Relaxed structures: I-42d CuAlS2(101) on P42/mnm TiO2(110)

3 cells of CuAlS2(101) on 5 of TiO2(110), with [11-1] along [1-10]; the film is strained by +2.5% and +1.0% in the plane and −1.7% along its normal. The learned potential PET-MAD placed the film on the substrate, for up to three pairs of terminations. DFT then relaxed up to 6 Å on each side of the interface, with the rest of the substrate held and the rest of the film rigid, and the same atoms of each slab alone.

The interface (24 Al, 24 Cu, 120 O, 48 S and 60 Ti atoms), relaxed in r2SCAN+rVV10:
276
Lattice="0 6.4877 0 -14.787 0 0 0 0 51.2" pbc="T T F"
O -14.777 6.484 6.719
O -11.819 6.484 6.719
O -8.862 6.484 6.719
O -5.905 6.484 6.719
O -2.947 6.484 6.719
Ti -13.29 0.003 7.78
Ti -10.333 0.003 7.78
Ti -7.375 0.003 7.78
Ti -4.418 0.003 7.78
Ti -1.461 0.003 7.78
O -13.303 2.026 7.847
O -10.346 2.026 7.847
O -7.389 2.026 7.847
O -4.431 2.026 7.847
O -1.474 2.026 7.847
O -13.302 4.46 7.852
O -10.345 4.46 7.852
O -7.388 4.46 7.852
O -4.43 4.46 7.852
O -1.473 4.46 7.852
Ti -14.783 3.245 8.174
Ti -11.826 3.245 8.174
Ti -8.869 3.245 8.174
Ti -5.911 3.245 8.174
Ti -2.954 3.245 8.174
O -11.829 0.003 9.257
O -8.872 0.003 9.257
O -5.915 0.003 9.257
O -2.957 0.003 9.257
O 0 0.003 9.257
O -11.83 3.242 9.971
O -8.872 3.242 9.971
O -5.915 3.242 9.971
O -2.957 3.242 9.971
O 0 3.242 9.971
Ti -14.775 6.487 11.109
Ti -11.818 6.487 11.109
Ti -8.861 6.487 11.109
Ti -5.903 6.487 11.109
Ti -2.946 6.487 11.109
O -13.309 1.298 11.218
O -10.351 1.298 11.218
O -7.394 1.298 11.218
O -4.436 1.298 11.218
O -1.479 1.298 11.218
O -13.309 5.187 11.218
O -10.352 5.187 11.218
O -7.394 5.187 11.218
O -4.437 5.187 11.218
O -1.48 5.187 11.218
Ti -13.309 3.243 11.329
Ti -10.351 3.243 11.329
Ti -7.394 3.243 11.329
Ti -4.437 3.243 11.329
Ti -1.479 3.243 11.329
O -11.83 3.244 12.505
O -8.872 3.244 12.505
O -5.915 3.244 12.505
O -2.957 3.244 12.505
O 0 3.244 12.505
O -11.83 0 13.209
O -8.872 0 13.209
O -5.915 0 13.209
O -2.957 0 13.209
O 0 0 13.209
Ti -13.308 0 14.479
Ti -10.351 0 14.479
Ti -7.394 0 14.479
Ti -4.436 0 14.479
Ti -1.479 0 14.479
O -13.308 1.974 14.479
O -10.351 1.974 14.479
O -7.394 1.974 14.479
O -4.436 1.974 14.479
O -1.479 1.974 14.479
Ti -11.83 3.244 14.479
Ti -8.872 3.244 14.479
Ti -5.915 3.244 14.479
Ti -2.957 3.244 14.479
Ti 0 3.244 14.479
O -13.308 4.514 14.479
O -10.351 4.514 14.479
O -7.394 4.514 14.479
O -4.436 4.514 14.479
O -1.479 4.514 14.479
O -11.83 0 15.749
O -8.872 0 15.749
O -5.915 0 15.749
O -2.957 0 15.749
O 0 0 15.749
O -11.83 3.244 16.453
O -8.872 3.244 16.453
O -5.915 3.244 16.453
O -2.957 3.244 16.453
O 0 3.244 16.453
Ti -11.83 0 17.723
Ti -8.872 0 17.723
Ti -5.915 0 17.723
Ti -2.957 0 17.723
Ti 0 0 17.723
O -13.308 1.27 17.723
O -10.351 1.27 17.723
O -7.394 1.27 17.723
O -4.436 1.27 17.723
O -1.479 1.27 17.723
Ti -13.308 3.244 17.723
Ti -10.351 3.244 17.723
Ti -7.394 3.244 17.723
Ti -4.436 3.244 17.723
Ti -1.479 3.244 17.723
O -13.308 5.218 17.723
O -10.351 5.218 17.723
O -7.394 5.218 17.723
O -4.436 5.218 17.723
O -1.479 5.218 17.723
O -11.83 3.244 18.993
O -8.872 3.244 18.993
O -5.915 3.244 18.993
O -2.957 3.244 18.993
O 0 3.244 18.993
O -11.83 0 19.697
O -8.872 0 19.697
O -5.915 0 19.697
O -2.957 0 19.697
O 0 0 19.697
Ti -10.366 6.485 20.849
Ti -7.382 0.051 20.912
Ti -4.423 0.065 20.87
Ti -1.443 0.057 20.937
O -4.44 1.962 20.946
O -13.307 1.967 20.98
O -10.358 1.957 20.97
O -7.393 1.954 20.957
O -1.473 1.968 20.953
Ti -11.831 3.214 20.997
Ti -8.88 3.271 21.041
Ti -5.921 3.286 21.033
Ti -2.949 3.297 20.97
O -13.311 4.537 20.979
O -10.351 4.531 20.974
O -7.391 4.528 20.975
O -4.433 4.531 20.982
O -1.485 4.531 20.988
Ti -13.357 6.473 20.952
Ti -14.783 3.261 21.084
O -11.817 0.015 22.233
O -5.92 0.009 22.248
O -2.949 0.032 22.223
O -8.867 6.47 22.244
O -14.784 0.027 22.274
O -8.855 3.206 22.921
O -5.912 3.206 22.935
O -2.959 3.171 22.911
O -11.85 3.272 22.933
O -0.021 3.248 22.965
Ti -11.813 0.051 24.025
Ti -8.854 6.451 24.047
Ti -2.951 6.452 24.022
O -4.405 5.175 24.128
Ti -5.888 6.367 24.075
Ti -14.773 0.084 24.25
Ti -4.367 3.15 24.22
O -4.413 1.155 24.346
O -13.287 1.297 24.324
O -10.328 1.25 24.288
O -1.487 1.262 24.332
Ti -7.384 3.143 24.345
Ti -13.218 3.326 24.303
O -7.356 5.197 24.298
O -13.279 5.293 24.278
O -1.487 5.273 24.3
O -7.407 1.162 24.356
Ti -10.318 3.258 24.354
Ti -1.506 3.258 24.353
O -10.365 5.287 24.351
O -11.832 3.32 25.411
O -2.988 3.284 25.41
O -8.812 3.355 25.394
O -5.878 2.936 25.538
O -0.109 3.443 25.627
S -14.703 6.466 26.82
S -5.184 5.161 27.048
S -10.053 1.975 27.336
Al -5.352 2.941 27.284
Al -0.201 4.26 27.25
S -3.524 1.587 27.848
S -8.448 5.367 28.01
S -13.249 3.203 28.152
Al -10.089 0.215 28.521
Al -13.83 1.123 28.584
Al -3.844 5.944 28.556
Al -8.864 3.258 28.662
S -1.922 4.583 28.878
S -6.81 2.332 29.007
S -12.077 6.361 29.398
Cu -7.236 0.112 29.609
Cu -2.44 2.482 29.665
Cu -12.327 4.154 29.975
S -0.551 1.217 30.312
S -5.267 5.619 30.356
S -10.276 3.294 30.471
Cu -5.885 3.417 30.845
Cu -1.043 5.488 30.81
Cu -10.821 1.067 30.93
S -8.789 0.087 31.492
S -3.914 2.327 31.51
S -13.891 4.42 31.61
Al -4.394 0.183 32.115
Al -14.314 2.25 32.068
Al -9.332 4.45 32.131
S -12.348 1.209 32.668
S -7.419 3.372 32.668
S -2.49 5.534 32.668
Al -7.862 1.22 33.25
Al -2.933 3.383 33.25
Al -12.791 5.545 33.25
S -5.918 0.155 33.801
S -0.989 2.318 33.801
S -10.847 4.48 33.801
Cu -1.433 0.134 34.413
Cu -11.291 2.297 34.413
Cu -6.362 4.459 34.413
S -9.326 1.218 34.985
S -4.397 3.38 34.985
S -14.255 5.543 34.985
Cu -4.87 1.199 35.577
Cu -14.727 3.361 35.577
Cu -9.799 5.524 35.577
S -2.931 0.088 36.173
S -12.789 2.251 36.173
S -7.86 4.413 36.173
Al -13.271 0.102 36.736
Al -8.342 2.265 36.736
Al -3.413 4.427 36.736
S -6.417 1.174 37.299
S -1.488 3.336 37.299
S -11.346 5.499 37.299
Al -1.931 1.184 37.88
Al -11.789 3.347 37.88
Al -6.86 5.509 37.88
S -14.774 0.119 38.432
S -9.845 2.282 38.432
S -4.916 4.444 38.432
Cu -10.289 0.098 39.044
Cu -5.36 2.261 39.044
Cu -0.431 4.424 39.044
S -3.395 1.182 39.616
S -13.253 3.344 39.616
S -8.324 5.507 39.616
Cu -13.757 1.181 40.238
Cu -8.828 3.344 40.238
Cu -3.899 5.507 40.238
S -11.8 0.086 40.779
S -6.871 2.249 40.779
S -1.942 4.412 40.779
Al -7.374 0.116 41.356
Al -2.445 2.279 41.356
Al -12.303 4.441 41.356
S -0.553 1.137 41.918
S -10.412 3.3 41.918
S -5.482 5.462 41.918
Al -10.897 1.155 42.602
Al -5.968 3.318 42.602
Al -1.039 5.48 42.602
S -4.011 2.139 43.015
S -13.869 4.302 43.015
S -8.94 6.465 43.015
Cu -13.77 1.979 43.269
Cu -8.841 4.141 43.269
Cu -3.912 6.304 43.269
Cu -8.011 1.677 43.911
Cu -3.082 3.839 43.911
Cu -12.94 6.002 43.911
S -12.034 1.336 44.497
S -7.104 3.499 44.497
S -2.175 5.661 44.497

The strained slab of I-42d CuAlS2(101) alone (24 Al, 24 Cu and 48 S atoms), relaxed in r2SCAN+rVV10:
96
Lattice="0 6.4877 0 -14.787 0 0 0 0 30.72" pbc="T T F"
S -14.734 0.121 6.561
S -9.805 2.284 6.561
S -4.876 4.446 6.561
S -3.415 1.2 7.551
S -13.273 3.363 7.551
S -8.344 5.526 7.551
Al -10.01 0.469 7.709
Al -5.081 2.631 7.709
Al -0.152 4.794 7.709
Al -13.79 1.274 8.184
Al -8.861 3.437 8.184
Al -3.932 5.599 8.184
S -11.878 0.117 8.853
S -6.949 2.279 8.853
S -2.02 4.442 8.853
Cu -7.378 0.063 9.369
Cu -2.449 2.225 9.369
Cu -12.307 4.388 9.369
S -0.418 1.256 9.99
S -10.276 3.419 9.99
S -5.347 5.582 9.99
Cu -10.774 1.223 10.529
Cu -5.845 3.386 10.529
Cu -0.916 5.548 10.529
S -8.827 0.128 11.185
S -3.898 2.29 11.185
S -13.756 4.453 11.185
Al -4.387 0.143 11.743
Al -14.245 2.306 11.743
Al -9.316 4.468 11.743
S -12.314 1.232 12.308
S -7.385 3.394 12.308
S -2.456 5.557 12.308
Al -7.827 1.242 12.89
Al -2.898 3.405 12.89
Al -12.756 5.567 12.89
S -5.884 0.177 13.441
S -0.955 2.34 13.441
S -10.813 4.502 13.441
Cu -1.399 0.156 14.053
Cu -11.257 2.319 14.053
Cu -6.327 4.481 14.053
S -9.292 1.24 14.626
S -4.363 3.402 14.626
S -14.221 5.565 14.626
Cu -4.835 1.221 15.217
Cu -14.693 3.384 15.217
Cu -9.764 5.546 15.217
S -2.896 0.11 15.813
S -12.754 2.273 15.813
S -7.825 4.435 15.813
Al -13.237 0.124 16.376
Al -8.308 2.287 16.376
Al -3.379 4.449 16.376
S -6.383 1.196 16.939
S -1.454 3.358 16.939
S -11.312 5.521 16.939
Al -1.896 1.206 17.52
Al -11.754 3.369 17.52
Al -6.825 5.532 17.52
S -14.74 0.141 18.072
S -9.811 2.304 18.072
S -4.882 4.467 18.072
Cu -10.254 0.121 18.684
Cu -5.325 2.283 18.684
Cu -0.396 4.446 18.684
S -3.361 1.204 19.256
S -13.219 3.366 19.256
S -8.29 5.529 19.256
Cu -13.723 1.204 19.878
Cu -8.794 3.366 19.878
Cu -3.865 5.529 19.878
S -11.766 0.109 20.419
S -6.837 2.271 20.419
S -1.908 4.434 20.419
Al -7.34 0.138 20.996
Al -2.411 2.301 20.996
Al -12.269 4.463 20.996
S -0.519 1.159 21.558
S -10.377 3.322 21.558
S -5.448 5.485 21.558
Al -10.863 1.177 22.242
Al -5.934 3.34 22.242
Al -1.004 5.503 22.242
S -3.977 2.162 22.655
S -13.835 4.324 22.655
S -8.905 6.487 22.655
Cu -13.736 2.001 22.909
Cu -8.807 4.164 22.909
Cu -3.878 6.326 22.909
Cu -7.976 1.699 23.551
Cu -3.047 3.862 23.551
Cu -12.905 6.024 23.551
S -11.999 1.358 24.137
S -7.07 3.521 24.137
S -2.141 5.684 24.137

The interface (24 Al, 24 Cu, 120 O, 48 S and 60 Ti atoms), relaxed in r2SCAN+rVV10:
276
Lattice="0 6.4877 0 -14.787 0 0 0 0 51.2" pbc="T T F"
O -14.777 6.484 6.685
O -11.819 6.484 6.685
O -8.862 6.484 6.685
O -5.905 6.484 6.685
O -2.947 6.484 6.685
Ti -13.29 0.003 7.747
Ti -10.333 0.003 7.747
Ti -7.375 0.003 7.747
Ti -4.418 0.003 7.747
Ti -1.461 0.003 7.747
O -13.303 2.026 7.813
O -10.346 2.026 7.813
O -7.389 2.026 7.813
O -4.431 2.026 7.813
O -1.474 2.026 7.813
O -13.302 4.46 7.819
O -10.345 4.46 7.819
O -7.388 4.46 7.819
O -4.43 4.46 7.819
O -1.473 4.46 7.819
Ti -14.783 3.245 8.141
Ti -11.826 3.245 8.141
Ti -8.869 3.245 8.141
Ti -5.911 3.245 8.141
Ti -2.954 3.245 8.141
O -11.829 0.003 9.224
O -8.872 0.003 9.224
O -5.915 0.003 9.224
O -2.957 0.003 9.224
O 0 0.003 9.224
O -11.83 3.242 9.938
O -8.872 3.242 9.938
O -5.915 3.242 9.938
O -2.957 3.242 9.938
O 0 3.242 9.938
Ti -14.775 6.487 11.075
Ti -11.818 6.487 11.075
Ti -8.861 6.487 11.075
Ti -5.903 6.487 11.075
Ti -2.946 6.487 11.075
O -13.309 1.298 11.185
O -10.351 1.298 11.185
O -7.394 1.298 11.185
O -4.436 1.298 11.185
O -1.479 1.298 11.185
O -13.309 5.187 11.184
O -10.352 5.187 11.184
O -7.394 5.187 11.184
O -4.437 5.187 11.184
O -1.48 5.187 11.184
Ti -13.309 3.243 11.296
Ti -10.351 3.243 11.296
Ti -7.394 3.243 11.296
Ti -4.437 3.243 11.296
Ti -1.479 3.243 11.296
O -11.83 3.244 12.472
O -8.872 3.244 12.472
O -5.915 3.244 12.472
O -2.957 3.244 12.472
O 0 3.244 12.472
O -11.83 0 13.176
O -8.872 0 13.176
O -5.915 0 13.176
O -2.957 0 13.176
O 0 0 13.176
Ti -13.308 0 14.446
Ti -10.351 0 14.446
Ti -7.394 0 14.446
Ti -4.436 0 14.446
Ti -1.479 0 14.446
O -13.308 1.974 14.446
O -10.351 1.974 14.446
O -7.394 1.974 14.446
O -4.436 1.974 14.446
O -1.479 1.974 14.446
Ti -11.83 3.244 14.446
Ti -8.872 3.244 14.446
Ti -5.915 3.244 14.446
Ti -2.957 3.244 14.446
Ti 0 3.244 14.446
O -13.308 4.514 14.446
O -10.351 4.514 14.446
O -7.394 4.514 14.446
O -4.436 4.514 14.446
O -1.479 4.514 14.446
O -11.83 0 15.716
O -8.872 0 15.716
O -5.915 0 15.716
O -2.957 0 15.716
O 0 0 15.716
O -11.83 3.244 16.42
O -8.872 3.244 16.42
O -5.915 3.244 16.42
O -2.957 3.244 16.42
O 0 3.244 16.42
Ti -11.83 0 17.69
Ti -8.872 0 17.69
Ti -5.915 0 17.69
Ti -2.957 0 17.69
Ti 0 0 17.69
O -13.308 1.27 17.69
O -10.351 1.27 17.69
O -7.394 1.27 17.69
O -4.436 1.27 17.69
O -1.479 1.27 17.69
Ti -13.308 3.244 17.69
Ti -10.351 3.244 17.69
Ti -7.394 3.244 17.69
Ti -4.436 3.244 17.69
Ti -1.479 3.244 17.69
O -13.308 5.218 17.69
O -10.351 5.218 17.69
O -7.394 5.218 17.69
O -4.436 5.218 17.69
O -1.479 5.218 17.69
O -11.83 3.244 18.959
O -8.872 3.244 18.959
O -5.915 3.244 18.959
O -2.957 3.244 18.959
O 0 3.244 18.959
O -11.83 0 19.664
O -8.872 0 19.664
O -5.915 0 19.664
O -2.957 0 19.664
O 0 0 19.664
Ti -13.302 6.458 20.811
O -7.391 1.948 20.932
O -13.312 1.956 20.924
O -10.351 1.951 20.931
O -4.431 1.953 20.94
O -1.475 1.96 20.945
O -13.296 4.534 20.938
O -7.4 4.522 20.925
O -4.441 4.531 20.922
O -1.472 4.539 20.923
Ti -10.32 6.431 20.903
Ti -7.406 6.43 20.869
Ti -4.432 6.443 20.856
Ti -1.499 6.449 20.889
Ti -14.777 3.228 21.012
Ti -11.831 3.204 21.006
Ti -8.864 3.186 20.992
Ti -5.908 3.21 21.007
Ti -2.952 3.208 20.986
O -10.359 4.527 20.95
O -14.782 0.01 22.209
O -11.84 0.028 22.2
O -8.867 6.473 22.246
O -5.921 6.466 22.185
O -2.949 6.485 22.232
O -11.842 3.181 22.908
O -8.865 3.204 22.887
O -5.927 3.239 22.885
O -14.761 3.269 22.89
O -2.958 3.291 22.87
Ti -14.784 0.044 24.004
Ti -11.829 0.019 23.996
Ti -5.902 6.465 23.983
Ti -2.957 0.075 24.097
O -4.463 1.256 24.145
Ti -8.854 6.353 24.137
O -10.377 5.219 24.188
O -7.379 1.155 24.335
O -13.309 1.27 24.32
O -1.462 1.278 24.302
Ti -10.34 3.16 24.27
Ti -7.376 3.161 24.284
Ti -13.301 3.282 24.339
Ti -4.424 3.276 24.313
Ti -1.508 3.313 24.259
O -7.355 5.183 24.256
O -13.31 5.304 24.316
O -4.444 5.269 24.318
O -1.48 5.318 24.325
O -10.363 1.184 24.368
O -8.848 3.104 25.398
O -2.969 3.248 25.383
O -0.042 3.383 25.398
O -5.901 3.124 25.472
O -11.775 3.42 25.452
Cu -5.574 1.75 26.914
Cu -11.095 4.578 26.898
S -9.059 5.576 26.946
S -3.804 0.403 26.979
Cu -0.604 3.145 27.278
Cu -8.62 3.412 27.383
S -13.506 2.063 27.508
Cu -4.202 5.001 28.112
S -7.364 1.763 28.294
S -2.449 3.559 28.387
S -12.363 5.442 28.536
Cu -14.144 0.277 28.567
Al -3.05 1.383 28.84
Al -7.978 6.042 28.813
Al -12.816 3.3 29.171
S -6.027 4.877 29.405
S -10.774 2.406 29.54
S -1.23 0.238 29.655
Al -11.265 0.278 30.085
Al -6.376 2.723 30.082
Al -1.51 4.56 30.198
S -4.483 1.556 30.611
S -9.307 5.76 30.64
S -14.376 3.532 30.814
Cu -4.945 5.843 31.227
Cu -14.766 1.308 31.278
Cu -9.814 3.558 31.271
S -12.748 0.335 31.836
S -7.814 2.545 31.831
S -3.011 4.702 31.883
Cu -8.351 0.362 32.444
Cu -3.422 2.525 32.444
Cu -13.28 4.687 32.444
S -1.484 1.414 33.04
S -11.341 3.576 33.04
S -6.412 5.739 33.04
Al -11.824 1.428 33.603
Al -6.895 3.591 33.603
Al -1.966 5.753 33.603
S -9.899 0.337 34.166
S -4.97 2.499 34.166
S -0.041 4.662 34.166
Al -5.412 0.347 34.747
Al -0.483 2.51 34.747
Al -10.341 4.673 34.747
S -13.327 1.445 35.299
S -8.398 3.607 35.299
S -3.469 5.77 35.299
Cu -8.842 1.424 35.911
Cu -3.913 3.587 35.911
Cu -13.771 5.749 35.911
S -6.877 0.345 36.483
S -1.948 2.507 36.483
S -11.806 4.67 36.483
Cu -2.42 0.326 37.075
Cu -12.278 2.489 37.075
Cu -7.349 4.651 37.075
S -10.339 1.378 37.671
S -5.41 3.541 37.671
S -0.481 5.703 37.671
Al -5.893 1.392 38.234
Al -0.964 3.555 38.234
Al -10.822 5.717 38.234
S -3.968 0.301 38.797
S -13.826 2.463 38.797
S -8.897 4.626 38.797
Al -14.268 0.311 39.378
Al -9.339 2.474 39.378
Al -4.41 4.637 39.378
S -7.404 1.411 39.923
S -2.475 3.574 39.923
S -12.333 5.736 39.923
Cu -2.873 1.4 40.602
Cu -12.732 3.562 40.602
Cu -7.803 5.725 40.602
S -0.925 0.288 41.118
S -10.783 2.451 41.118
S -5.854 4.613 41.118
Cu -11.437 0.265 41.785
Cu -6.508 2.427 41.785
Cu -1.579 4.59 41.785
S -4.495 1.359 42.233
S -14.353 3.521 42.233
S -9.424 5.684 42.233
Al -14.754 1.34 42.919
Al -9.825 3.502 42.919
Al -4.896 5.665 42.919
Al -7.877 0.338 43.351
Al -2.948 2.501 43.351
Al -12.806 4.663 43.351
S -12.844 0.358 43.59
S -7.915 2.521 43.59
S -2.986 4.684 43.59
S -1.477 1.437 44.519
S -11.335 3.6 44.519
S -6.406 5.762 44.519

The strained slab of I-42d CuAlS2(101) alone (24 Al, 24 Cu and 48 S atoms), relaxed in r2SCAN+rVV10:
96
Lattice="0 6.4877 0 -14.787 0 0 0 0 30.72" pbc="T T F"
S -3.661 0.418 6.593
S -13.519 2.581 6.592
S -8.59 4.744 6.593
Cu -5.634 0.987 7.124
Cu -0.705 3.148 7.124
Cu -10.563 5.311 7.125
Cu -14.19 0.849 7.816
Cu -9.261 3.012 7.816
Cu -4.331 5.173 7.816
S -7.517 1.437 8.048
S -2.588 3.599 8.048
S -12.446 5.762 8.048
Al -3.03 1.375 8.491
Al -12.888 3.538 8.49
Al -7.959 5.701 8.49
S -1.085 0.319 9.159
S -10.943 2.482 9.159
S -6.014 4.645 9.159
Al -11.317 0.314 9.738
Al -6.389 2.476 9.738
Al -1.459 4.638 9.738
S -4.444 1.442 10.296
S -14.302 3.605 10.296
S -9.373 5.768 10.296
Cu -14.765 1.414 10.864
Cu -9.836 3.577 10.864
Cu -4.907 5.739 10.864
S -12.785 0.364 11.467
S -7.856 2.527 11.467
S -2.927 4.689 11.467
Cu -8.343 0.361 12.054
Cu -3.414 2.523 12.054
Cu -13.272 4.686 12.054
S -1.475 1.412 12.65
S -11.333 3.575 12.65
S -6.404 5.737 12.65
Al -11.816 1.427 13.213
Al -6.887 3.589 13.213
Al -1.958 5.752 13.213
S -9.891 0.335 13.776
S -4.962 2.498 13.776
S -0.033 4.66 13.776
Al -5.404 0.346 14.357
Al -0.475 2.509 14.357
Al -10.333 4.671 14.357
S -13.319 1.444 14.909
S -8.39 3.606 14.909
S -3.461 5.769 14.909
Cu -8.833 1.423 15.521
Cu -3.904 3.585 15.521
Cu -13.762 5.748 15.521
S -6.869 0.343 16.093
S -1.94 2.506 16.093
S -11.797 4.669 16.093
Cu -2.412 0.325 16.685
Cu -12.27 2.487 16.685
Cu -7.341 4.65 16.685
S -10.331 1.377 17.281
S -5.402 3.539 17.281
S -0.473 5.702 17.281
Al -5.885 1.391 17.844
Al -0.956 3.553 17.844
Al -10.814 5.716 17.844
S -3.96 0.299 18.407
S -13.818 2.462 18.407
S -8.889 4.625 18.407
Al -14.26 0.31 18.988
Al -9.331 2.473 18.988
Al -4.402 4.635 18.988
S -7.396 1.41 19.533
S -2.467 3.572 19.533
S -12.325 5.735 19.533
Cu -2.865 1.398 20.212
Cu -12.723 3.561 20.212
Cu -7.794 5.723 20.212
S -0.917 0.287 20.728
S -10.775 2.45 20.728
S -5.846 4.612 20.728
Cu -11.428 0.263 21.395
Cu -6.499 2.426 21.395
Cu -1.57 4.588 21.395
S -4.487 1.357 21.843
S -14.345 3.52 21.843
S -9.416 5.683 21.843
Al -14.745 1.338 22.529
Al -9.816 3.501 22.529
Al -4.887 5.663 22.529
Al -7.869 0.337 22.961
Al -2.939 2.499 22.961
Al -12.797 4.662 22.961
S -12.836 0.357 23.201
S -7.907 2.519 23.201
S -2.978 4.682 23.201
S -1.469 1.436 24.129
S -11.327 3.598 24.129
S -6.398 5.761 24.129
